Relaxed structures from a DFT study of these cases:
- Cl in place of one Ti atom in the top plane of the Si/Ti-terminated C54-TiSi2(131) surface; axes a < b < c
- Cl in place of one Ti atom 2.8 Å below the Si/Ti-terminated C54-TiSi2(131) surface; axes a < b < c
- Cl in place of one Ti atom 4.6 Å below the Si/Ti-terminated C54-TiSi2(131) surface; axes a < b < c

They can include metastable forms, forms that only their symmetry keeps from distorting, and reference structures, such as a clean host or a free molecule. Many lattices were held, and may come from another functional. Learned potentials proposed many of the starting structures, and made any amorphous part.

A slab (1 Cl, 40 Si and 19 Ti atoms), relaxed in rev-vdW-DF2 with the first 18 atoms held:
60
Lattice="8.3057 0 0 -4.139 8.8658 0 0 0 23.3" pbc="T T F"
Si -1.577 3.965 5.5
Si 1.216 3.954 5.54
Ti 3.972 3.96 5.52
Ti -2.25 8.393 5.52
Si 0.507 8.398 5.5
Si 3.299 8.387 5.54
Si 0.493 1.588 6.075
Si 3.285 1.577 6.115
Ti 6.042 1.582 6.095
Ti -0.18 6.015 6.095
Si 2.576 6.021 6.075
Si 5.368 6.01 6.115
Ti -0.194 3.316 7.821
Si 2.562 3.321 7.801
Si 5.355 3.31 7.841
Si -0.868 7.743 7.841
Ti 1.889 7.749 7.821
Si 4.646 7.754 7.801
Si 4.61 0.956 8.325
Si -1.612 5.39 8.321
Ti 1.866 0.94 8.362
Si 7.421 0.933 8.38
Si 1.2 5.363 8.392
Ti 3.947 5.374 8.373
Si 1.181 2.656 10.125
Ti 3.951 2.678 10.102
Si 6.707 2.667 10.082
Ti -2.269 7.1 10.103
Si 0.495 7.105 10.09
Si 3.257 7.092 10.147
Si 0.454 0.286 10.657
Si 3.28 0.295 10.705
Ti 6.014 0.3 10.702
Ti -0.208 4.724 10.681
Si 2.549 4.731 10.693
Si 5.332 4.728 10.689
Ti -0.22 2.007 12.402
Si 5.334 2.044 12.446
Si 2.561 2.063 12.372
Si -0.888 6.454 12.425
Si 4.65 6.473 12.368
Ti 1.853 6.448 12.461
Ti -2.285 8.549 12.903
Si 1.191 4.041 13.047
Si -1.615 4.068 12.982
Si 0.419 8.538 12.954
Ti 3.921 4.141 13.1
Si 3.309 8.474 13.105
Si 0.34 5.888 14.545
Si 6.605 1.46 14.566
Ti -2.269 5.853 14.648
Si 1.184 1.41 14.678
Ti 3.93 1.454 14.69
Si 3.229 6.122 14.773
Si 2.437 3.505 15.237
Si -3.44 8.002 15.249
Ti -0.245 3.476 15.255
Si 5.319 3.535 15.34
Si -0.964 7.992 15.28
Cl 2.44 6.49 16.797

A slab (1 Cl, 40 Si and 19 Ti atoms), relaxed in rev-vdW-DF2 with the first 18 atoms held:
60
Lattice="8.3057 0 0 -4.139 8.8658 0 0 0 23.3" pbc="T T F"
Si -1.577 3.965 5.5
Si 1.216 3.954 5.54
Ti 3.972 3.96 5.52
Ti -2.25 8.393 5.52
Si 0.507 8.398 5.5
Si 3.299 8.387 5.54
Si 0.493 1.588 6.075
Si 3.285 1.577 6.115
Ti 6.042 1.582 6.095
Ti -0.18 6.015 6.095
Si 2.576 6.021 6.075
Si 5.368 6.01 6.115
Ti -0.194 3.316 7.821
Si 2.562 3.321 7.801
Si 5.355 3.31 7.841
Si -0.868 7.743 7.841
Ti 1.889 7.749 7.821
Si 4.646 7.754 7.801
Si 4.609 0.957 8.322
Si -1.613 5.387 8.326
Ti 1.864 0.939 8.36
Si 7.418 0.935 8.38
Si 1.199 5.363 8.384
Ti 3.95 5.374 8.374
Si 1.192 2.655 10.129
Ti 3.964 2.672 10.115
Si 6.711 2.666 10.085
Ti -2.272 7.1 10.109
Si 0.484 7.105 10.083
Si 3.254 7.096 10.137
Si 0.446 0.292 10.644
Si 3.275 0.29 10.698
Ti 6.01 0.299 10.692
Ti -0.196 4.724 10.706
Si 2.559 4.725 10.677
Si 5.343 4.724 10.711
Ti -0.18 2.009 12.405
Si 2.568 2.03 12.391
Ti 1.828 6.459 12.412
Si 4.595 6.462 12.397
Si 5.349 1.992 12.469
Si -0.892 6.455 12.464
Ti -2.333 8.534 12.88
Si -1.607 4.043 12.979
Ti 3.949 4.08 13.006
Si 0.415 8.53 12.98
Si 1.235 4.051 13.071
Si 3.233 8.514 13.085
Si 0.396 5.893 14.592
Si 3.18 5.907 14.643
Si 1.231 1.381 14.709
Si 6.641 1.427 14.726
Ti -2.273 5.83 14.663
Ti 3.951 1.399 14.769
Ti -0.199 3.455 15.238
Si -3.66 7.938 15.17
Si 2.52 3.519 15.252
Si 5.376 3.501 15.259
Si -1.187 8.015 15.269
Cl 5.624 0.424 16.522

A slab (1 Cl, 40 Si and 19 Ti atoms), relaxed in rev-vdW-DF2 with the first 18 atoms held:
60
Lattice="8.3057 0 0 -4.139 8.8658 0 0 0 23.3" pbc="T T F"
Si -1.577 3.965 5.5
Si 1.216 3.954 5.54
Ti 3.972 3.96 5.52
Ti -2.25 8.393 5.52
Si 0.507 8.398 5.5
Si 3.299 8.387 5.54
Si 0.493 1.588 6.075
Si 3.285 1.577 6.115
Ti 6.042 1.582 6.095
Ti -0.18 6.015 6.095
Si 2.576 6.021 6.075
Si 5.368 6.01 6.115
Ti -0.194 3.316 7.821
Si 2.562 3.321 7.801
Si 5.355 3.31 7.841
Si -0.868 7.743 7.841
Ti 1.889 7.749 7.821
Si 4.646 7.754 7.801
Si 4.609 0.956 8.326
Si -1.609 5.388 8.32
Ti 1.865 0.938 8.365
Si 7.421 0.933 8.382
Si 1.198 5.364 8.385
Ti 3.949 5.374 8.375
Si 1.174 2.657 10.125
Ti 3.96 2.674 10.114
Si 6.715 2.67 10.083
Ti -2.266 7.104 10.1
Si 0.488 7.103 10.089
Si 3.259 7.092 10.138
Si 0.451 0.285 10.668
Si 3.273 0.289 10.707
Ti 6.011 0.296 10.69
Ti -0.201 4.727 10.696
Si 2.543 4.723 10.67
Si 5.348 4.729 10.696
Ti -0.214 2.01 12.419
Si 2.541 2.038 12.379
Si 5.341 2.015 12.441
Ti 1.851 6.45 12.429
Si 4.628 6.475 12.394
Si -0.881 6.451 12.453
Ti 3.938 4.096 12.943
Ti -2.304 8.533 12.931
Si -1.624 4.062 12.997
Si 0.419 8.524 12.981
Si 1.215 4.046 13.064
Si 3.289 8.499 13.088
Si 6.576 1.477 14.583
Si 0.394 5.903 14.586
Si 1.178 1.405 14.704
Ti 3.912 1.464 14.685
Ti -2.252 5.853 14.674
Si 3.271 5.93 14.67
Si 2.565 3.618 15.213
Si 5.207 3.583 15.302
Si -3.545 7.96 15.283
Si -1.008 8.012 15.314
Ti -0.22 3.46 15.398
Cl -0.192 3.371 17.627

A slab (1 Cl, 40 Si and 19 Ti atoms), relaxed in rev-vdW-DF2 with the first 18 atoms held:
60
Lattice="8.3057 0 0 -4.139 8.8658 0 0 0 23.3" pbc="T T F"
Si -1.577 3.965 5.5
Si 1.216 3.954 5.54
Ti 3.972 3.96 5.52
Ti -2.25 8.393 5.52
Si 0.507 8.398 5.5
Si 3.299 8.387 5.54
Si 0.493 1.588 6.075
Si 3.285 1.577 6.115
Ti 6.042 1.582 6.095
Ti -0.18 6.015 6.095
Si 2.576 6.021 6.075
Si 5.368 6.01 6.115
Ti -0.194 3.316 7.821
Si 2.562 3.321 7.801
Si 5.355 3.31 7.841
Si -0.868 7.743 7.841
Ti 1.889 7.749 7.821
Si 4.646 7.754 7.801
Si 4.606 0.961 8.315
Si -1.61 5.388 8.33
Ti 1.862 0.942 8.357
Si 7.423 0.933 8.378
Si 1.201 5.364 8.382
Ti 3.947 5.376 8.369
Si 1.185 2.668 10.127
Ti 3.959 2.672 10.113
Si 6.707 2.674 10.075
Ti -2.273 7.099 10.111
Si 0.486 7.084 10.09
Si 3.297 7.093 10.158
Ti 6.002 0.296 10.648
Si 0.477 0.31 10.653
Si 3.254 0.29 10.668
Ti -0.218 4.723 10.718
Si 2.551 4.745 10.651
Si 5.35 4.726 10.718
Si 2.565 2.024 12.364
Si 5.381 2.046 12.419
Ti -0.232 2.05 12.391
Ti 1.873 6.444 12.449
Si 4.636 6.461 12.395
Si -0.872 6.472 12.454
Si 3.255 8.521 12.925
Si 0.478 8.568 12.875
Si 1.221 4.024 13.023
Ti 3.918 4.068 12.963
Si -1.645 4.154 13.059
Ti -2.302 8.543 13.064
Si 6.651 1.399 14.599
Ti 3.99 1.461 14.649
Si 1.2 1.556 14.621
Si 0.511 5.739 14.685
Si 3.25 5.786 14.717
Si -0.737 7.871 14.966
Si 5.389 3.789 15.143
Ti 1.842 7.85 15.151
Si 4.521 8.036 15.18
Ti -0.307 3.444 15.299
Si 2.583 3.474 15.409
Cl -3.214 7.863 17.25

A slab (1 Cl, 40 Si and 19 Ti atoms), relaxed in rev-vdW-DF2 with the first 18 atoms held:
60
Lattice="8.3057 0 0 -4.139 8.8658 0 0 0 23.3" pbc="T T F"
Si -1.577 3.965 5.5
Si 1.216 3.954 5.54
Ti 3.972 3.96 5.52
Ti -2.25 8.393 5.52
Si 0.507 8.398 5.5
Si 3.299 8.387 5.54
Si 0.493 1.588 6.075
Si 3.285 1.577 6.115
Ti 6.042 1.582 6.095
Ti -0.18 6.015 6.095
Si 2.576 6.021 6.075
Si 5.368 6.01 6.115
Ti -0.194 3.316 7.821
Si 2.562 3.321 7.801
Si 5.355 3.31 7.841
Si -0.868 7.743 7.841
Ti 1.889 7.749 7.821
Si 4.646 7.754 7.801
Si 4.608 0.956 8.318
Si -1.608 5.39 8.327
Ti 1.862 0.941 8.367
Si 7.421 0.933 8.383
Si 1.201 5.365 8.38
Ti 3.947 5.374 8.368
Si 1.178 2.655 10.13
Ti 3.968 2.671 10.114
Si 6.713 2.663 10.093
Ti -2.271 7.1 10.116
Si 0.486 7.087 10.092
Si 3.275 7.086 10.15
Si 0.448 0.302 10.662
Si 3.259 0.295 10.667
Ti 6.004 0.286 10.66
Ti -0.209 4.715 10.704
Si 2.545 4.732 10.65
Si 5.355 4.724 10.709
Si 2.574 2.028 12.399
Ti 1.849 6.448 12.433
Si -0.869 6.469 12.431
Si 4.631 6.465 12.434
Ti -0.212 2.02 12.456
Si 5.388 1.992 12.468
Ti 3.937 4.078 12.89
Si 0.454 8.519 12.915
Ti -2.295 8.553 12.922
Si -1.632 4.155 12.999
Si 3.283 8.486 13.038
Si 1.247 4.024 13.057
Si 0.303 5.766 14.586
Ti 3.96 1.343 14.666
Si 6.627 1.321 14.707
Si 1.206 1.39 14.714
Si 3.219 5.813 14.661
Si 5.39 3.509 15.013
Si -3.465 7.806 15.21
Si -1.037 7.834 15.223
Ti 1.732 7.804 15.189
Si 2.754 3.496 15.275
Ti -0.242 3.382 15.419
Cl -0.231 3.463 17.643

A slab (1 Cl, 40 Si and 19 Ti atoms), relaxed in rev-vdW-DF2 with the first 18 atoms held:
60
Lattice="8.3057 0 0 -4.139 8.8658 0 0 0 23.3" pbc="T T F"
Si -1.577 3.965 5.5
Si 1.216 3.954 5.54
Ti 3.972 3.96 5.52
Ti -2.25 8.393 5.52
Si 0.507 8.398 5.5
Si 3.299 8.387 5.54
Si 0.493 1.588 6.075
Si 3.285 1.577 6.115
Ti 6.042 1.582 6.095
Ti -0.18 6.015 6.095
Si 2.576 6.021 6.075
Si 5.368 6.01 6.115
Ti -0.194 3.316 7.821
Si 2.562 3.321 7.801
Si 5.355 3.31 7.841
Si -0.868 7.743 7.841
Ti 1.889 7.749 7.821
Si 4.646 7.754 7.801
Si 4.607 0.959 8.318
Si -1.609 5.388 8.331
Ti 1.859 0.94 8.358
Si 7.42 0.933 8.383
Si 1.204 5.365 8.38
Ti 3.947 5.374 8.367
Si 1.188 2.655 10.127
Ti 3.971 2.672 10.121
Si 6.71 2.671 10.102
Ti -2.28 7.1 10.105
Si 0.481 7.095 10.079
Si 3.276 7.09 10.15
Si 0.45 0.308 10.654
Si 3.249 0.299 10.658
Ti 6.003 0.294 10.666
Ti -0.203 4.715 10.706
Si 2.557 4.732 10.654
Si 5.35 4.726 10.724
Si 2.579 2.027 12.392
Si -0.893 6.487 12.382
Ti 1.837 6.455 12.409
Si 4.62 6.46 12.44
Ti -0.203 2.012 12.452
Si 5.379 2.006 12.463
Si 0.444 8.528 12.913
Ti -2.304 8.552 12.912
Ti 3.934 4.082 12.954
Si 3.271 8.478 13.007
Si 1.271 4.017 13.05
Si -1.589 4.166 13.065
Si 0.291 5.79 14.501
Ti 3.947 1.332 14.672
Si 6.655 1.308 14.729
Si 1.208 1.36 14.726
Si 3.158 5.792 14.654
Si 5.4 3.386 14.969
Si -3.486 7.802 15.189
Si -1.056 7.842 15.223
Ti 1.718 7.796 15.172
Ti -0.22 3.402 15.264
Si 2.554 3.407 15.307
Cl -1.932 4.244 16.868

A slab (1 Cl, 40 Si and 19 Ti atoms), relaxed in rev-vdW-DF2 with the first 18 atoms held:
60
Lattice="8.3057 0 0 -4.139 8.8658 0 0 0 23.3" pbc="T T F"
Si -1.577 3.965 5.5
Si 1.216 3.954 5.54
Ti 3.972 3.96 5.52
Ti -2.25 8.393 5.52
Si 0.507 8.398 5.5
Si 3.299 8.387 5.54
Si 0.493 1.588 6.075
Si 3.285 1.577 6.115
Ti 6.042 1.582 6.095
Ti -0.18 6.015 6.095
Si 2.576 6.021 6.075
Si 5.368 6.01 6.115
Ti -0.194 3.316 7.821
Si 2.562 3.321 7.801
Si 5.355 3.31 7.841
Si -0.868 7.743 7.841
Ti 1.889 7.749 7.821
Si 4.646 7.754 7.801
Ti 1.868 0.94 8.342
Si 4.609 0.953 8.32
Si -1.608 5.391 8.318
Si 7.421 0.929 8.372
Si 1.207 5.365 8.404
Ti 3.941 5.381 8.392
Si 1.214 2.652 10.124
Ti 3.947 2.66 10.112
Si 6.712 2.674 10.083
Ti -2.288 7.108 10.075
Si 0.497 7.099 10.101
Si 3.264 7.102 10.191
Si 0.478 0.314 10.645
Si 5.33 4.717 10.637
Si 3.269 0.268 10.682
Ti 6.007 0.33 10.69
Ti -0.211 4.7 10.669
Si 2.506 4.731 10.723
Si 2.544 2.047 12.35
Ti -0.251 2.04 12.389
Si 4.832 6.429 12.352
Si -0.889 6.475 12.356
Si 5.323 2.087 12.481
Si 3.225 8.534 12.93
Si 0.506 8.576 12.904
Si -1.582 4.132 12.953
Ti -2.242 8.518 13.017
Si 1.189 3.978 13.058
Ti 3.853 4.178 13.076
Cl 2.051 6.167 13.391
Si 1.136 1.415 14.647
Ti 3.895 1.433 14.656
Si 6.592 1.373 14.667
Ti -2.192 5.797 14.711
Si 4.49 7.812 15.016
Ti -0.305 3.466 15.222
Ti 1.903 7.752 15.169
Si -0.732 7.874 15.186
Si 5.263 3.519 15.252
Si 2.382 3.557 15.272
Si 3.706 5.578 15.669
Si 0.233 5.856 15.813

A slab (1 Cl, 40 Si and 19 Ti atoms), relaxed in rev-vdW-DF2 with the first 18 atoms held:
60
Lattice="8.3057 0 0 -4.139 8.8658 0 0 0 23.3" pbc="T T F"
Si -1.577 3.965 5.5
Si 1.216 3.954 5.54
Ti 3.972 3.96 5.52
Ti -2.25 8.393 5.52
Si 0.507 8.398 5.5
Si 3.299 8.387 5.54
Si 0.493 1.588 6.075
Si 3.285 1.577 6.115
Ti 6.042 1.582 6.095
Ti -0.18 6.015 6.095
Si 2.576 6.021 6.075
Si 5.368 6.01 6.115
Ti -0.194 3.316 7.821
Si 2.562 3.321 7.801
Si 5.355 3.31 7.841
Si -0.868 7.743 7.841
Ti 1.889 7.749 7.821
Si 4.646 7.754 7.801
Ti 1.861 0.934 8.337
Si 4.598 0.953 8.317
Si -1.603 5.394 8.319
Si 7.418 0.935 8.363
Si 1.211 5.36 8.396
Ti 3.946 5.38 8.384
Si 1.222 2.66 10.109
Ti 3.959 2.66 10.122
Si 6.727 2.668 10.075
Ti -2.28 7.096 10.115
Si 0.496 7.089 10.095
Si 3.256 7.105 10.149
Si 0.466 0.297 10.621
Ti 5.995 0.318 10.646
Si 3.284 0.263 10.699
Ti -0.202 4.709 10.677
Si 5.351 4.706 10.665
Si 2.513 4.767 10.769
Ti -0.196 1.995 12.377
Si 2.514 2.007 12.358
Si 5.325 2.027 12.407
Si -0.881 6.445 12.408
Si 4.66 6.407 12.355
Si 1.228 4.069 12.91
Si 3.115 8.317 12.902
Ti -2.318 8.468 12.943
Si -1.589 4.125 12.991
Ti 3.947 4.065 12.971
Si 0.535 8.473 12.958
Si 6.74 1.364 14.358
Si 1.233 1.483 14.66
Ti 3.943 1.505 14.666
Si 3.381 5.948 14.708
Ti -2.265 5.963 14.699
Si 2.36 3.725 15.11
Ti -0.28 3.519 15.213
Ti 1.713 7.951 15.236
Si 5.107 3.722 15.359
Si 4.366 8.043 15.376
Si -1.615 8.461 15.56
Cl -0.079 5.895 15.942
Si 6.1 1.826 16.502

A slab (1 Cl, 40 Si and 19 Ti atoms), relaxed in rev-vdW-DF2 with the first 18 atoms held:
60
Lattice="8.3057 0 0 -4.139 8.8658 0 0 0 23.3" pbc="T T F"
Si -1.577 3.965 5.5
Si 1.216 3.954 5.54
Ti 3.972 3.96 5.52
Ti -2.25 8.393 5.52
Si 0.507 8.398 5.5
Si 3.299 8.387 5.54
Si 0.493 1.588 6.075
Si 3.285 1.577 6.115
Ti 6.042 1.582 6.095
Ti -0.18 6.015 6.095
Si 2.576 6.021 6.075
Si 5.368 6.01 6.115
Ti -0.194 3.316 7.821
Si 2.562 3.321 7.801
Si 5.355 3.31 7.841
Si -0.868 7.743 7.841
Ti 1.889 7.749 7.821
Si 4.646 7.754 7.801
Si 4.596 0.984 8.311
Si 1.237 5.318 8.346
Si -1.606 5.386 8.345
Si 7.424 0.93 8.407
Ti 1.856 0.951 8.379
Ti 3.962 5.367 8.381
Si 0.498 7.053 9.908
Si 1.193 2.715 10.147
Ti 3.939 2.771 10.1
Ti -2.234 7.187 10.119
Si 3.239 7.163 10.081
Si 6.664 2.617 10.175
Si 0.394 0.371 10.699
Si 3.031 0.434 10.745
Ti -0.195 4.747 10.706
Si 2.547 4.827 10.699
Si 5.361 4.795 10.691
Cl 1.285 8.77 11.549
Si -0.991 6.474 12.344
Si 5.449 2.244 12.388
Si 4.618 6.556 12.36
Si 2.611 2.102 12.466
Ti 1.889 6.561 12.525
Ti -0.161 2.131 12.552
Si -1.599 4.228 13.03
Ti 3.927 4.2 12.972
Si 1.201 4.179 13.094
Ti -2.313 8.607 13.053
Si 3.451 8.507 13.349
Si -0.051 7.897 13.925
Si 6.468 1.478 14.48
Ti 3.947 1.508 14.692
Si 3.439 5.875 14.825
Ti -2.156 6.003 14.752
Si 1.287 1.516 14.877
Si 0.587 5.779 14.996
Ti -0.331 3.47 15.244
Si 2.556 3.604 15.322
Si 5.209 3.699 15.292
Ti 1.936 7.919 15.399
Si 4.497 8.004 15.477
Si -1.466 8.409 15.829

A slab (1 Cl, 40 Si and 19 Ti atoms), relaxed in rev-vdW-DF2 with the first 18 atoms held:
60
Lattice="8.3057 0 0 -4.139 8.8658 0 0 0 23.3" pbc="T T F"
Si -1.577 3.965 5.5
Si 1.216 3.954 5.54
Ti 3.972 3.96 5.52
Ti -2.25 8.393 5.52
Si 0.507 8.398 5.5
Si 3.299 8.387 5.54
Si 0.493 1.588 6.075
Si 3.285 1.577 6.115
Ti 6.042 1.582 6.095
Ti -0.18 6.015 6.095
Si 2.576 6.021 6.075
Si 5.368 6.01 6.115
Ti -0.194 3.316 7.821
Si 2.562 3.321 7.801
Si 5.355 3.31 7.841
Si -0.868 7.743 7.841
Ti 1.889 7.749 7.821
Si 4.646 7.754 7.801
Si 7.507 0.923 8.15
Si 4.578 0.965 8.317
Ti 1.87 0.951 8.382
Si -1.609 5.412 8.36
Si 1.194 5.374 8.39
Ti 3.952 5.362 8.377
Si 6.585 2.886 9.987
Ti 3.961 2.736 10.129
Si 1.177 2.788 10.072
Ti -2.225 7.182 10.126
Si 3.247 7.024 10.18
Si 0.663 7.154 10.156
Ti -0.216 4.79 10.727
Si 2.53 4.751 10.724
Si 3.578 0.314 10.758
Si 1.084 0.523 10.819
Si 5.322 4.846 10.753
Cl 6.97 0.594 10.904
Si 4.619 6.626 12.336
Ti -0.191 2.062 12.517
Si 2.567 2.129 12.479
Si 5.248 2.153 12.458
Si -0.887 6.476 12.495
Ti 1.934 6.463 12.566
Si -1.661 4.146 12.971
Ti 3.904 4.242 13.003
Si 1.169 4.116 13.101
Si 0.428 8.484 13.064
Ti -2.238 8.598 13.104
Si 3.519 8.464 13.516
Si 6.53 1.513 14.58
Ti 3.934 1.455 14.672
Ti -2.264 5.893 14.716
Si 0.39 5.891 14.792
Si 1.21 1.458 14.888
Si 3.35 5.899 14.873
Ti -0.314 3.488 15.274
Si 2.532 3.561 15.286
Si 5.226 3.581 15.28
Ti 1.821 7.935 15.307
Si -0.888 7.989 15.33
Si -3.663 7.935 15.604

A slab (1 Cl, 40 Si and 19 Ti atoms), relaxed in rev-vdW-DF2 with the first 18 atoms held:
60
Lattice="8.3057 0 0 -4.139 8.8658 0 0 0 23.3" pbc="T T F"
Si -1.577 3.965 5.5
Si 1.216 3.954 5.54
Ti 3.972 3.96 5.52
Ti -2.25 8.393 5.52
Si 0.507 8.398 5.5
Si 3.299 8.387 5.54
Si 0.493 1.588 6.075
Si 3.285 1.577 6.115
Ti 6.042 1.582 6.095
Ti -0.18 6.015 6.095
Si 2.576 6.021 6.075
Si 5.368 6.01 6.115
Ti -0.194 3.316 7.821
Si 2.562 3.321 7.801
Si 5.355 3.31 7.841
Si -0.868 7.743 7.841
Ti 1.889 7.749 7.821
Si 4.646 7.754 7.801
Si 4.543 0.957 8.232
Si 7.489 0.909 8.289
Si -1.604 5.408 8.339
Ti 1.871 0.948 8.353
Si 1.2 5.382 8.443
Ti 3.944 5.39 8.405
Si 6.71 2.967 9.875
Si 1.198 2.703 10.147
Ti 3.963 2.698 10.117
Ti -2.285 7.089 10.126
Si 3.152 7.242 10.178
Si 0.583 7.252 10.194
Si 0.538 0.298 10.682
Si 3.14 0.309 10.68
Ti -0.182 4.798 10.745
Si 2.568 4.791 10.703
Si 5.312 4.742 10.833
Cl 5.867 1.377 11.185
Ti -0.128 2.099 12.405
Si 2.634 2.088 12.428
Si 4.591 6.529 12.412
Si -0.947 6.458 12.485
Ti 1.856 6.496 12.501
Si -1.627 4.134 13.016
Ti -2.303 8.576 13.021
Si 1.21 4.131 13.12
Ti 3.949 4.145 13.129
Si 0.284 8.452 13.1
Si 3.402 8.532 13.229
Si 6.24 1.73 13.992
Ti -2.318 5.873 14.741
Si 1.178 1.448 14.813
Ti 3.868 1.453 14.796
Si 0.369 5.935 14.799
Si 3.242 5.95 14.782
Ti 1.79 8.092 15.193
Ti -0.337 3.453 15.276
Si 2.404 3.576 15.323
Si -0.996 7.978 15.367
Si 4.549 8.037 15.37
Si 5.208 3.566 15.497
Si 6.401 1.611 16.344
